Relaxed point defects in Zn2P3S9 (C2/m)

Each is one defect in a periodic cell, named by the atoms that it adds and removes. Nearby atoms may have rearranged, and its site needn't be the most stable one. Unless it was free, the lattice is the bulk crystal's, which may come from another functional.

Zn in place of one P atom (P11S36Zn9, charge +2, atomic moments summing to 0.7 μB), loosely relaxed in r2SCAN+rVV10:
56
Lattice="0 -10.6079 0 -8.4569 -5.3039 -6.4645 9.7125 -5.3039 -6.537" pbc="T T T"
Zn 2.309 -12.954 -12.05
P 0.763 -10.596 -11.971
S -0.126 -12.442 -11.932
S -0.36 -19.577 -11.813
S 2.373 -10.787 -10.714
S 2.473 -17.645 -10.581
S 2.813 -14.49 -10.523
S -0.53 -10.664 -8.692
S -0.738 -17.6 -8.619
S -0.741 -14.44 -8.636
S -3.753 -16.184 -8.308
S -3.758 -12.262 -8.29
S 5.312 -6.974 -8.158
S 5.286 -14.157 -8.073
P -1.781 -16.014 -7.945
S 5.509 -10.57 -7.904
P 7.621 -10.579 -7.897
S -3.903 -8.938 -7.825
Zn 7.566 -7.156 -7.735
Zn 7.534 -14.029 -7.625
Zn -1.453 -12.544 -7.587
S 2.131 -12.393 -7.586
S 2.169 -8.954 -7.623
P 1.126 -10.663 -7.452
Zn -1.586 -8.851 -7.547
Zn -4.544 -14.284 -7.416
S -6.933 -14.091 -7.412
P 4.705 -15.889 -7.259
S 2.602 -15.932 -7.234
S -6.565 -10.758 -7.075
P -4.462 -10.703 -7.139
P 5.666 -10.575 -5.769
S 7.778 -10.549 -5.777
S -1.5 -5.525 -5.731
P 0.098 -10.639 -5.471
Zn 2.829 -12.499 -5.354
Zn 2.783 -8.782 -5.376
S -0.997 -12.333 -5.324
S -0.903 -8.911 -5.319
S -3.97 -14.197 -5.074
S -4.198 -11.05 -5.069
P 2.767 -5.332 -5.115
S 4.897 -5.327 -5.145
Zn -6.319 -14.193 -5.018
S 5.127 -12.337 -4.993
P -6.329 -10.839 -4.958
S 5.06 -8.863 -4.951
S -3.312 -5.547 -4.882
S 1.769 -10.648 -4.254
S 1.912 -6.927 -4.281
S 1.984 -3.735 -4.223
S -1.249 -3.701 -2.253
S -1.082 -10.544 -2.205
S -1.27 -6.897 -2.185
S 1.659 -1.643 -1.13
P 0.54 -10.596 -0.957

Zn in place of one P atom (P11S36Zn9, charge -2, atomic moments summing to 0.7 μB), loosely relaxed in r2SCAN+rVV10:
56
Lattice="0 -10.6079 0 -8.4569 -5.3039 -6.4645 9.7125 -5.3039 -6.537" pbc="T T T"
P 0.62 -10.616 -12.031
S 2.403 -14.372 -10.859
S 2.436 -17.537 -10.846
S 2.208 -10.649 -10.747
S -0.695 -17.508 -8.953
S -0.67 -14.304 -8.938
S -0.523 -10.597 -8.733
S 5.216 -14.196 -8.216
S 5.193 -6.988 -8.222
S -3.533 -15.892 -8.04
P -1.494 -15.903 -7.96
S -3.791 -12.365 -8.002
S -3.808 -8.893 -8.011
P 7.529 -10.575 -7.916
S 5.407 -10.538 -7.881
Zn 7.488 -14.042 -7.718
Zn -1.477 -12.563 -7.709
Zn -1.497 -8.637 -7.709
Zn 7.466 -7.125 -7.749
S 2.147 -12.325 -7.619
S 2.182 -8.903 -7.631
S -6.897 -14.233 -7.486
P 1.121 -10.604 -7.497
S 2.513 -15.887 -7.265
P 4.625 -15.892 -7.339
S -6.487 -10.643 -7.249
P -4.381 -10.629 -7.206
S -0.947 -5.304 -6.004
P 5.605 -10.59 -5.759
S 7.707 -10.596 -5.802
Zn -3.29 -5.336 -5.738
S 8.046 -14.195 -5.463
P 0.057 -10.589 -5.544
S 7.98 -6.994 -5.48
Zn 2.763 -12.431 -5.377
S -0.959 -12.312 -5.415
S -0.929 -8.848 -5.425
Zn 2.768 -8.758 -5.381
Zn -6.221 -14.142 -5.198
Zn -6.263 -7.164 -5.239
S 4.844 -5.292 -5.207
P -6.411 -10.646 -5.119
S -4.281 -10.631 -5.072
P 2.73 -5.288 -5.145
S 5.022 -12.32 -4.946
S 5.018 -8.883 -4.901
S -4.2 -6.959 -4.438
S 1.703 -10.593 -4.28
S -4.19 -3.804 -4.33
S 1.964 -6.89 -4.249
S 1.967 -3.692 -4.236
S -1.121 -10.583 -2.246
S -1.345 -6.866 -2.234
S -1.311 -3.692 -2.221
S 1.496 -1.74 -1.05
P 0.498 -10.62 -0.939

Zn in place of one S atom (P12S35Zn9, charge +2), relaxed in r2SCAN+rVV10:
56
Lattice="0 -10.6079 0 -8.4569 -5.3039 -6.4645 9.7125 -5.3039 -6.537" pbc="T T T"
Zn 1.477 -17.832 -12.801
P 0.822 -10.513 -11.907
S -0.44 -12.038 -11.822
S -0.085 -19.271 -11.738
S 2.258 -14.473 -11.137
S 2.449 -10.671 -10.656
S -0.573 -17.556 -8.696
S -0.464 -10.677 -8.683
S -0.682 -14.356 -8.588
S -3.795 -12.267 -8.384
S 5.321 -6.931 -8.201
S 5.233 -14.106 -8.034
S -3.713 -8.843 -7.915
P -1.409 -16.011 -7.773
S -3.538 -16.102 -7.689
S 5.544 -10.488 -7.702
Zn 7.546 -6.974 -7.657
Zn -1.618 -12.475 -7.561
S 2.204 -12.402 -7.584
P 7.618 -10.375 -7.576
S 2.244 -8.986 -7.586
Zn -1.432 -8.812 -7.585
S -6.799 -6.838 -7.556
Zn 7.426 -13.982 -7.528
P -4.468 -10.626 -7.46
S -6.754 -14.066 -7.382
P 1.18 -10.686 -7.43
S 2.591 -15.938 -7.293
P 4.676 -15.886 -7.267
P -6.804 -10.702 -5.724
S -1.196 -5.554 -5.641
P -3.275 -5.539 -5.59
P 0.107 -10.657 -5.471
P 5.608 -10.531 -5.536
S 7.723 -10.329 -5.476
Zn 2.865 -12.474 -5.36
S -4.748 -11.065 -5.37
Zn -5.873 -14.588 -5.316
S -1.029 -12.311 -5.314
S -0.841 -8.901 -5.338
Zn 2.721 -8.79 -5.327
Zn -6.252 -7.305 -5.293
S 4.852 -5.358 -5.156
P 2.726 -5.326 -5.161
S 5.11 -12.295 -4.768
S -3.75 -14.361 -4.742
S 4.961 -8.841 -4.724
S -4.011 -7.168 -4.672
S 1.845 -6.898 -4.326
S 1.934 -3.71 -4.32
S 1.755 -10.678 -4.222
S -1.061 -10.389 -2.147
S -1.188 -3.589 -1.996
S -1.143 -6.757 -1.766
S 1.942 -4.988 -1.333
P 0.551 -10.507 -0.901

Zn in place of one S atom (P12S35Zn9, charge -2), loosely relaxed in r2SCAN+rVV10:
56
Lattice="0 -10.6079 0 -8.4569 -5.3039 -6.4645 9.7125 -5.3039 -6.537" pbc="T T T"
P 0.873 -10.645 -11.967
S -0.177 -12.35 -11.873
S -0.16 -19.546 -11.813
S 2.638 -14.417 -10.801
S 2.669 -17.626 -10.745
S 2.52 -10.69 -10.722
S -0.912 -17.7 -9.23
S -0.871 -14.491 -8.949
S -0.489 -10.758 -8.811
S 5.485 -7.023 -8.31
S 5.402 -14.202 -8.193
S -3.776 -12.403 -8.175
S -3.863 -8.987 -8.093
P -1.392 -16.209 -7.943
S 5.477 -10.583 -7.89
Zn -1.579 -8.851 -7.94
P 7.612 -10.556 -7.792
P 4.427 -15.961 -7.74
Zn -1.496 -12.661 -7.699
S 1.999 -8.743 -7.704
Zn 7.623 -7.109 -7.654
Zn 7.544 -14.12 -7.556
S 2.264 -12.177 -7.573
S -3.441 -16.118 -7.462
S -6.703 -14.237 -7.474
P 1.119 -10.543 -7.543
S -6.762 -7.041 -7.521
P -4.38 -10.724 -7.273
S -6.475 -10.739 -7.201
S 1.488 -15.317 -6.973
P 5.514 -10.455 -5.768
Zn -0.358 -5.855 -5.814
S 7.626 -10.404 -5.676
P 0.02 -10.532 -5.619
S -1.128 -8.871 -5.595
S 4.463 -5.353 -5.499
S -0.963 -12.279 -5.436
Zn 2.583 -8.528 -5.447
P -3.004 -5.485 -5.361
Zn 2.661 -12.336 -5.275
Zn -6.07 -7.23 -5.278
P 2.424 -5.01 -5.26
Zn -5.982 -14.174 -5.221
S -4.139 -10.767 -5.159
P -6.258 -10.729 -5.081
S 4.862 -8.694 -5.046
S 4.92 -12.124 -4.857
S -3.78 -14.324 -4.643
S -3.917 -7.134 -4.552
S 1.479 -6.689 -4.394
S 1.607 -10.403 -4.319
S 2.074 -3.522 -3.94
S -0.96 -10.574 -2.161
S -1.151 -3.73 -2.107
S -1.197 -6.882 -1.948
P 0.682 -10.619 -0.91

P in place of one Zn atom (P13S36Zn7, charge +1), loosely relaxed in r2SCAN+rVV10:
56
Lattice="0 -10.6079 0 -8.4569 -5.3039 -6.4645 9.7125 -5.3039 -6.537" pbc="T T T"
P 0.627 -10.828 -11.877
S -0.155 -19.576 -11.707
S 2.777 -17.786 -11.053
S 2.649 -14.633 -10.783
S 1.982 -11.325 -10.484
S -0.679 -14.281 -8.745
S -0.534 -17.468 -8.585
S -0.485 -10.559 -8.612
S -3.683 -12.226 -8.37
S 5.164 -6.871 -8.344
S -3.752 -8.793 -8.115
S 5.333 -14.092 -8.029
S -3.612 -16.021 -7.928
P -1.461 -15.873 -7.865
P 7.548 -10.599 -7.86
Zn 7.406 -7.115 -7.865
S 5.437 -10.616 -7.797
Zn -1.479 -12.432 -7.577
S 2.235 -8.886 -7.6
Zn -1.493 -8.715 -7.545
S -6.827 -14.221 -7.433
Zn 7.573 -14.026 -7.438
S 2.187 -12.313 -7.446
S -6.421 -10.659 -7.373
P -4.293 -10.583 -7.44
P 1.18 -10.573 -7.386
S 2.555 -15.782 -7.265
P 4.657 -15.833 -7.314
P -3.491 -5.284 -5.832
P 5.666 -10.587 -5.673
S 7.775 -10.577 -5.749
S -1.421 -5.141 -5.715
S 7.769 -7.03 -5.594
P -6.189 -14.239 -5.39
P 0.108 -10.548 -5.429
Zn 2.817 -8.712 -5.351
S -4.089 -13.933 -5.307
S -0.917 -12.288 -5.318
P -6.149 -10.719 -5.305
S -4.077 -10.641 -5.288
S -0.957 -8.849 -5.282
Zn -6.388 -7.314 -5.289
Zn 2.837 -12.398 -5.228
S 4.868 -5.369 -5.195
P 2.752 -5.257 -5.147
S 5.064 -8.858 -4.872
S 5.115 -12.278 -4.761
S -4.147 -6.785 -4.729
S 1.86 -6.848 -4.343
S 1.753 -10.53 -4.174
S 1.985 -3.688 -4.186
S -1.44 -3.724 -2.327
S -1.047 -10.514 -2.155
S -1.295 -6.906 -2.112
S 1.576 -1.778 -1.076
P 0.49 -10.729 -0.826

P in place of one Zn atom (P13S36Zn7, charge +3), loosely relaxed in r2SCAN+rVV10:
56
Lattice="0 -10.6079 0 -8.4569 -5.3039 -6.4645 9.7125 -5.3039 -6.537" pbc="T T T"
P 0.616 -10.551 -11.984
S -0.366 -19.458 -11.885
S -0.224 -12.329 -11.77
S 2.665 -17.771 -10.917
S 2.545 -14.62 -10.837
S 2.437 -10.452 -10.803
S -0.683 -14.313 -8.749
S -0.427 -10.548 -8.732
S -0.589 -17.488 -8.562
S -3.686 -12.368 -8.259
S 5.248 -14.133 -8.154
S -3.8 -8.92 -8.164
S 5.286 -6.956 -8.147
S -3.682 -16.053 -7.924
P -1.496 -15.879 -7.871
S 5.49 -10.605 -7.796
P 7.594 -10.58 -7.823
Zn 7.485 -13.989 -7.727
Zn -1.429 -12.407 -7.649
S 2.235 -12.252 -7.632
Zn -1.539 -8.768 -7.585
S 2.21 -8.82 -7.578
Zn 7.489 -7.189 -7.602
S -6.806 -14.239 -7.387
S -6.453 -10.752 -7.368
P -4.307 -10.689 -7.422
P 1.199 -10.542 -7.449
S 2.585 -15.874 -7.265
P 4.679 -15.851 -7.285
P -3.55 -5.444 -5.861
P 5.667 -10.566 -5.662
S 7.781 -10.553 -5.711
S -1.527 -5.112 -5.7
P 0.116 -10.575 -5.494
P -6.343 -14.182 -5.361
Zn 2.84 -12.431 -5.365
S -0.896 -12.318 -5.399
Zn -6.273 -7.439 -5.408
P -6.195 -10.723 -5.313
S -0.981 -8.898 -5.332
Zn 2.827 -8.708 -5.33
S -4.139 -10.696 -5.242
S 4.87 -5.248 -5.177
P 2.744 -5.265 -5.139
S -4.313 -14.19 -5.002
S 5.09 -12.274 -4.801
S 5.089 -8.837 -4.85
S -4.1 -7.009 -4.772
S 1.915 -6.854 -4.273
S 1.908 -3.666 -4.301
S 1.761 -10.567 -4.24
S -1.09 -10.579 -2.212
S -1.254 -6.853 -2.172
S -1.323 -3.678 -2.19
S 1.534 -1.766 -1.125
P 0.44 -10.731 -0.914

P in place of one Zn atom (P13S36Zn7, charge -1), loosely relaxed in r2SCAN+rVV10:
56
Lattice="0 -10.6079 0 -8.4569 -5.3039 -6.4645 9.7125 -5.3039 -6.537" pbc="T T T"
P 0.761 -10.635 -11.928
S -0.308 -19.524 -11.831
S -0.373 -12.314 -11.837
S 2.745 -17.85 -11.405
S 2.554 -14.534 -10.894
S 2.323 -10.72 -10.666
S -0.811 -17.418 -8.704
S -0.476 -10.567 -8.71
S -0.649 -14.319 -8.555
S -3.689 -12.114 -8.513
S 5.262 -14.2 -8.183
S -3.745 -8.746 -8.245
S 5.221 -7.013 -8.174
P 7.568 -10.573 -7.769
S 5.445 -10.484 -7.758
P -1.547 -15.869 -7.66
Zn -1.568 -12.414 -7.651
Zn 7.519 -14.071 -7.591
S 2.163 -12.352 -7.601
S 2.225 -8.921 -7.576
Zn -1.518 -8.72 -7.62
Zn 7.462 -7.143 -7.582
S -3.638 -15.645 -7.479
P 1.158 -10.619 -7.467
P -4.362 -10.501 -7.533
S -6.468 -10.418 -7.51
S -6.81 -6.891 -7.526
S 2.545 -15.899 -7.306
P 4.652 -15.897 -7.336
P -5.84 -13.657 -6.293
P 5.638 -10.655 -5.64
S 7.738 -10.674 -5.649
S -1.221 -5.459 -5.583
P 0.076 -10.635 -5.517
Zn 2.78 -12.482 -5.368
S -1.01 -12.318 -5.384
P -6.297 -10.672 -5.423
S -4.187 -10.664 -5.422
S -0.915 -8.897 -5.375
Zn 2.816 -8.824 -5.33
P -3.342 -5.387 -5.334
Zn -6.294 -7.15 -5.227
P 2.742 -5.336 -5.186
S 4.859 -5.322 -5.214
S 5.03 -12.403 -4.889
S -3.996 -7.242 -4.887
S 5.034 -8.991 -4.7
S 1.707 -10.666 -4.253
S 1.92 -6.927 -4.323
S 1.915 -3.753 -4.302
S -3.831 -3.954 -4.135
S -1.206 -10.645 -2.186
S -1.429 -6.86 -2.185
S -1.165 -3.692 -1.944
S 1.26 -8.71 -1.362
P 0.453 -10.6 -0.952

P in place of one Zn atom (P13S36Zn7, charge +2, atomic moments summing to 0.7 μB), loosely relaxed in r2SCAN+rVV10:
56
Lattice="0 -10.6079 0 -8.4569 -5.3039 -6.4645 9.7125 -5.3039 -6.537" pbc="T T T"
P 0.64 -10.697 -11.92
S -0.231 -19.514 -11.78
S 2.719 -17.754 -11.001
S 2.603 -14.614 -10.775
S 2.226 -10.938 -10.607
S -0.693 -14.294 -8.735
S -0.461 -10.574 -8.663
S -0.569 -17.479 -8.58
S -3.712 -12.295 -8.294
S -3.767 -8.85 -8.152
S 5.214 -6.906 -8.244
S 5.296 -14.105 -8.071
S -3.652 -16.023 -7.923
P -1.485 -15.88 -7.863
P 7.562 -10.597 -7.851
S 5.453 -10.622 -7.807
Zn 7.427 -7.156 -7.713
Zn 7.533 -14.007 -7.556
Zn -1.478 -12.425 -7.594
S 2.23 -8.871 -7.596
Zn -1.52 -8.741 -7.567
S 2.198 -12.302 -7.526
S -6.812 -14.223 -7.427
S -6.444 -10.656 -7.358
P -4.306 -10.616 -7.424
P 1.184 -10.569 -7.41
S 2.561 -15.817 -7.255
P 4.66 -15.835 -7.29
P -3.514 -5.369 -5.838
P 5.67 -10.583 -5.679
S 7.782 -10.584 -5.74
S -1.461 -5.147 -5.699
P 0.109 -10.562 -5.454
P -6.255 -14.156 -5.407
S 7.998 -7.055 -5.434
Zn 2.845 -12.424 -5.284
S -0.912 -12.301 -5.341
P -6.166 -10.689 -5.3
S -4.102 -10.641 -5.257
S -0.964 -8.868 -5.309
Zn 2.826 -8.713 -5.345
Zn -6.367 -7.337 -5.289
S 4.876 -5.31 -5.176
S -4.188 -14.057 -5.148
P 2.752 -5.264 -5.136
S 5.083 -8.847 -4.881
S 5.109 -12.277 -4.777
S -4.116 -6.91 -4.756
S 1.885 -6.858 -4.315
S 1.757 -10.551 -4.201
S 1.957 -3.684 -4.22
S -1.408 -3.701 -2.27
S -1.072 -10.554 -2.16
S -1.279 -6.886 -2.149
S 1.563 -1.783 -1.075
P 0.477 -10.739 -0.865

P in place of one S atom (P13S35Zn8, charge +1), loosely relaxed in r2SCAN+rVV10:
56
Lattice="0 -10.6079 0 -8.4569 -5.3039 -6.4645 9.7125 -5.3039 -6.537" pbc="T T T"
P 0.758 -10.637 -12.028
S -0.259 -19.519 -11.875
S -0.292 -12.342 -11.913
S 2.517 -17.474 -10.769
S 2.611 -14.293 -10.763
S 2.4 -10.636 -10.772
S -0.772 -17.641 -8.95
S -0.513 -10.813 -8.727
S 5.33 -14.166 -8.153
S -3.848 -12.351 -8.157
S -3.841 -8.939 -8.157
S 5.294 -6.989 -8.206
S -3.687 -15.947 -7.859
S 5.466 -10.63 -7.9
P 7.589 -10.615 -7.927
P -1.655 -16.368 -7.76
Zn -1.571 -8.943 -7.756
Zn 7.585 -14.059 -7.656
S 2.186 -8.988 -7.702
Zn 7.55 -7.141 -7.696
S 2.128 -12.429 -7.567
P 1.144 -10.69 -7.482
Zn -1.714 -12.348 -7.371
S 2.625 -15.876 -7.32
P 4.73 -15.887 -7.339
S -0.611 -14.626 -7.311
P -4.45 -10.632 -7.286
S -6.544 -10.629 -7.239
P 5.649 -10.597 -5.778
S 7.753 -10.622 -5.806
P -1.238 -5.355 -5.663
P -3.475 -5.165 -5.692
P 0.12 -10.533 -5.503
S -0.924 -8.814 -5.507
Zn 2.842 -8.741 -5.463
Zn -6.25 -7.158 -5.371
Zn -6.357 -14.036 -5.314
Zn 2.789 -12.445 -5.33
S -1.013 -12.172 -5.197
S -4.226 -10.608 -5.175
P 2.777 -5.289 -5.2
S 4.891 -5.291 -5.206
P -6.35 -10.6 -5.113
S 5.098 -8.861 -4.952
S -4.049 -14.044 -4.92
S 5.045 -12.286 -4.892
S -3.978 -6.899 -4.833
S 1.942 -6.9 -4.377
S 1.768 -10.531 -4.28
S 1.93 -3.726 -4.288
S -1.327 -3.711 -2.267
S -1.085 -10.592 -2.23
S -1.258 -6.901 -2.218
S 1.642 -8.943 -1.119
S 1.556 -1.762 -1.138
P 0.559 -10.632 -0.987

P in place of one S atom (P13S35Zn8, charge +3), loosely relaxed in r2SCAN+rVV10:
56
Lattice="0 -10.6079 0 -8.4569 -5.3039 -6.4645 9.7125 -5.3039 -6.537" pbc="T T T"
P 0.395 -10.592 -12.158
S 2.448 -17.429 -10.678
S 2.379 -14.303 -10.709
P 1.931 -10.556 -10.648
S 0.417 -10.644 -9.179
S -0.701 -17.494 -8.634
S -0.714 -14.29 -8.616
S 5.148 -14.266 -8.304
S 5.181 -7.04 -8.296
S -3.873 -12.273 -8.07
S -3.817 -8.904 -8.095
P 7.604 -10.624 -7.961
Zn 7.399 -14.028 -7.876
Zn 7.436 -7.184 -7.865
S -3.703 -15.899 -7.83
P -1.565 -15.9 -7.809
S 5.5 -10.61 -7.817
S 2.59 -12.403 -7.548
P 1.636 -10.649 -7.469
S 2.629 -8.927 -7.515
P 4.603 -15.963 -7.383
Zn -1.747 -8.475 -7.363
Zn -1.808 -12.735 -7.349
S 2.506 -15.96 -7.229
P -4.456 -10.571 -7.159
S -6.564 -10.542 -7.16
S 7.886 -10.659 -5.851
P 5.79 -10.646 -5.692
P -3.586 -5.29 -5.707
S -1.48 -5.321 -5.675
S 7.852 -14.161 -5.565
P 0.297 -10.642 -5.638
S 7.85 -7.008 -5.563
S -0.72 -12.357 -5.412
S -0.669 -8.895 -5.433
S 4.907 -5.362 -5.269
Zn -6.438 -13.943 -5.245
Zn 2.983 -12.557 -5.236
Zn 2.996 -8.764 -5.201
Zn -6.476 -7.166 -5.224
S -4.286 -10.552 -5.051
P 2.797 -5.35 -5.12
P -6.423 -10.553 -5.044
S -4.189 -14.194 -4.819
S 5.239 -12.36 -4.813
S 5.245 -8.967 -4.754
S -4.225 -6.962 -4.793
S 1.852 -10.66 -4.283
S 2.022 -6.94 -4.198
S 2.015 -3.761 -4.201
S -1.346 -6.905 -2.369
S -1.171 -10.599 -2.34
S -1.315 -3.722 -2.321
P 0.366 -10.574 -0.981
S 1.39 -8.843 -1.008
S 1.457 -1.652 -1.013

P in place of one S atom (P13S35Zn8, charge -1), loosely relaxed in r2SCAN+rVV10:
56
Lattice="0 -10.6079 0 -8.4569 -5.3039 -6.4645 9.7125 -5.3039 -6.537" pbc="T T T"
P 0.688 -10.6 -12.021
S -0.343 -19.49 -11.888
S -0.377 -12.3 -11.892
S 2.528 -17.535 -10.831
S 2.5 -14.357 -10.82
S 2.321 -10.622 -10.771
S -0.726 -17.497 -8.814
S -0.714 -14.352 -8.751
S -0.485 -10.63 -8.704
S 5.25 -14.205 -8.181
S 5.252 -7.011 -8.188
S -3.782 -12.34 -8.087
S -3.768 -8.912 -8.08
P 7.566 -10.597 -7.87
S -3.622 -15.935 -7.756
S 5.448 -10.586 -7.838
P -1.487 -15.943 -7.745
Zn 7.512 -14.055 -7.671
Zn 7.514 -7.139 -7.682
Zn -1.501 -12.533 -7.615
S 2.179 -12.361 -7.6
S 2.226 -8.939 -7.612
Zn -1.477 -8.706 -7.639
P 1.157 -10.638 -7.466
S 2.565 -15.919 -7.257
P 4.669 -15.913 -7.324
S -6.479 -10.61 -7.253
P -4.366 -10.624 -7.256
S 7.75 -10.612 -5.753
P 5.645 -10.61 -5.714
P -3.346 -5.368 -5.647
P -1.222 -5.418 -5.639
P 0.103 -10.614 -5.504
Zn 2.795 -12.467 -5.362
S -0.947 -12.319 -5.354
S -0.852 -8.849 -5.39
Zn 2.799 -8.79 -5.362
Zn -6.239 -14.108 -5.32
Zn -6.299 -7.164 -5.319
S 4.892 -5.31 -5.204
P -6.347 -10.633 -5.132
S -4.228 -10.641 -5.125
P 2.774 -5.316 -5.137
S 5.055 -12.329 -4.888
S 5.055 -8.909 -4.853
S -4.04 -14.265 -4.776
S -4.092 -7.06 -4.798
S 1.754 -10.629 -4.253
S 1.988 -6.914 -4.255
S 1.98 -3.727 -4.244
S -1.14 -10.592 -2.234
S -1.336 -6.885 -2.212
S -1.313 -3.705 -2.192
S 1.542 -8.904 -1.102
S 1.506 -1.726 -1.103
P 0.499 -10.608 -0.974

P in place of one S atom (P13S35Zn8, charge -3), relaxed in r2SCAN+rVV10:
56
Lattice="0 -10.6079 0 -8.4569 -5.3039 -6.4645 9.7125 -5.3039 -6.537" pbc="T T T"
P 0.802 -10.636 -12.004
S -0.248 -19.54 -11.879
S -0.262 -12.329 -11.873
S 2.62 -14.255 -10.779
S 2.439 -10.635 -10.757
P 2.466 -17.505 -10.642
S -0.821 -17.469 -8.866
S -0.783 -14.267 -8.849
S -0.433 -10.574 -8.724
S 5.425 -14.219 -8.384
S 5.44 -7.065 -8.403
S -3.762 -12.257 -8.105
S -3.739 -8.865 -8.123
P -1.511 -15.865 -7.896
S 5.544 -10.638 -7.867
P 4.405 -15.954 -7.845
S -3.619 -15.833 -7.789
P 7.673 -10.653 -7.817
Zn 7.525 -14.132 -7.651
Zn -1.531 -12.417 -7.649
S 2.176 -12.362 -7.605
S 2.259 -8.909 -7.593
Zn -1.511 -8.719 -7.638
Zn 7.528 -7.149 -7.645
S -6.799 -7.027 -7.554
S -6.791 -14.226 -7.529
P 1.209 -10.61 -7.469
S -6.446 -10.565 -7.212
P -4.367 -10.55 -7.214
S 1.477 -15.941 -6.992
S -1.2 -5.267 -5.806
P 5.641 -10.654 -5.743
S 7.75 -10.69 -5.687
S 4.534 -5.364 -5.676
P -3.364 -5.256 -5.674
P 0.137 -10.596 -5.523
S -0.905 -12.304 -5.403
S -0.853 -8.855 -5.405
Zn 2.709 -12.58 -5.337
Zn 2.762 -8.686 -5.313
Zn -6.172 -7.167 -5.301
P 2.439 -5.338 -5.281
Zn -6.275 -13.941 -5.217
S -4.125 -10.535 -5.155
P -6.362 -10.662 -5.025
S 5.007 -12.368 -4.944
S 5.052 -8.935 -4.915
S -3.977 -14.195 -4.776
S -3.917 -6.99 -4.837
S 1.767 -10.626 -4.272
S 2.032 -6.926 -4.064
S 2.036 -3.743 -4.067
S -1.016 -10.636 -2.199
S -1.183 -6.928 -2.113
S -1.168 -3.757 -2.076
P 0.622 -10.62 -0.954

P in place of one S atom (P13S35Zn8, charge +2, atomic moments summing to 0.6 μB), loosely relaxed in r2SCAN+rVV10:
56
Lattice="0 -10.6079 0 -8.4569 -5.3039 -6.4645 9.7125 -5.3039 -6.537" pbc="T T T"
P 0.41 -10.596 -12.161
S 2.434 -17.443 -10.688
S 2.396 -14.316 -10.695
P 1.948 -10.57 -10.654
S 0.403 -10.621 -9.184
S -0.711 -17.487 -8.63
S -0.714 -14.291 -8.605
S 5.167 -14.254 -8.31
S 5.188 -7.04 -8.304
S -3.871 -12.269 -8.087
S -3.823 -8.906 -8.1
P 7.601 -10.62 -7.955
Zn 7.418 -14.041 -7.879
Zn 7.44 -7.181 -7.866
S -3.708 -15.893 -7.819
P -1.576 -15.895 -7.797
S 5.499 -10.615 -7.81
S 2.558 -12.4 -7.531
P 1.62 -10.644 -7.478
S 2.608 -8.919 -7.51
P 4.616 -15.954 -7.405
Zn -1.756 -8.468 -7.361
S 2.517 -15.963 -7.252
Zn -1.813 -12.732 -7.347
S -6.565 -10.551 -7.16
P -4.46 -10.575 -7.166
S 7.885 -10.642 -5.844
P 5.787 -10.637 -5.689
P -3.591 -5.294 -5.686
S -1.479 -5.311 -5.667
S 7.862 -14.172 -5.579
P 0.282 -10.63 -5.643
S 7.864 -7.015 -5.57
S -0.747 -12.338 -5.404
S -0.691 -8.884 -5.425
S 4.91 -5.346 -5.289
Zn -6.462 -13.987 -5.208
Zn 2.984 -12.543 -5.238
Zn 3 -8.764 -5.21
Zn -6.488 -7.156 -5.191
S -4.289 -10.568 -5.06
P 2.802 -5.348 -5.144
P -6.432 -10.567 -5.039
S -4.189 -14.197 -4.812
S 5.232 -12.344 -4.804
S 5.246 -8.948 -4.765
S -4.209 -6.987 -4.81
S 1.837 -10.652 -4.288
S 2.026 -6.933 -4.215
S 2.021 -3.761 -4.22
S -1.348 -6.9 -2.362
S -1.143 -10.607 -2.335
S -1.315 -3.724 -2.322
P 0.398 -10.586 -0.974
S 1.429 -8.862 -0.998
S 1.463 -1.68 -0.998

P in place of one S atom (P13S35Zn8, charge -2, atomic moments summing to 0.5 μB), loosely relaxed in r2SCAN+rVV10:
56
Lattice="0 -10.6079 0 -8.4569 -5.3039 -6.4645 9.7125 -5.3039 -6.537" pbc="T T T"
P 0.783 -10.592 -11.983
S -0.301 -19.513 -11.878
S -0.229 -12.317 -11.87
S 2.603 -14.177 -10.754
S 2.408 -10.561 -10.709
P 2.628 -17.405 -10.446
S -0.864 -17.486 -8.887
S -0.81 -14.277 -8.867
S -0.475 -10.587 -8.723
S 5.368 -14.367 -8.512
S 5.541 -7.212 -8.382
S -3.774 -8.902 -8.123
S -3.803 -12.303 -8.014
P 4.458 -16.133 -7.91
P -1.534 -15.875 -7.914
S 5.533 -10.663 -7.912
P 7.66 -10.674 -7.866
S -3.644 -15.836 -7.792
Zn 7.455 -14.158 -7.664
Zn 7.665 -7.193 -7.668
Zn -1.536 -12.441 -7.642
S 2.145 -12.365 -7.614
S 2.214 -8.906 -7.597
Zn -1.524 -8.726 -7.637
P 1.176 -10.616 -7.477
S -6.773 -6.949 -7.518
S -6.819 -14.133 -7.433
P -4.369 -10.57 -7.194
S 1.525 -15.93 -7.061
S -6.471 -10.577 -7.108
P 5.631 -10.661 -5.784
S -1.217 -5.275 -5.821
S 7.748 -10.651 -5.741
S 4.547 -5.41 -5.749
P -3.358 -5.255 -5.681
P 0.119 -10.6 -5.521
Zn 2.697 -12.569 -5.351
S -0.931 -12.304 -5.39
S -0.876 -8.858 -5.404
Zn 2.74 -8.701 -5.322
Zn -6.174 -7.057 -5.266
P 2.449 -5.348 -5.334
Zn -6.232 -13.907 -5.125
S -4.109 -10.45 -5.098
S 5.009 -12.389 -5.01
P -6.26 -10.509 -4.975
S 5.035 -8.954 -4.945
S -3.922 -6.979 -4.83
S -3.936 -14.198 -4.749
S 1.754 -10.627 -4.274
S 2.032 -6.916 -4.097
S 2.072 -3.761 -4.105
S -0.988 -10.611 -2.188
S -1.252 -6.981 -2.159
S -1.107 -3.814 -2.127
P 0.624 -10.554 -0.912
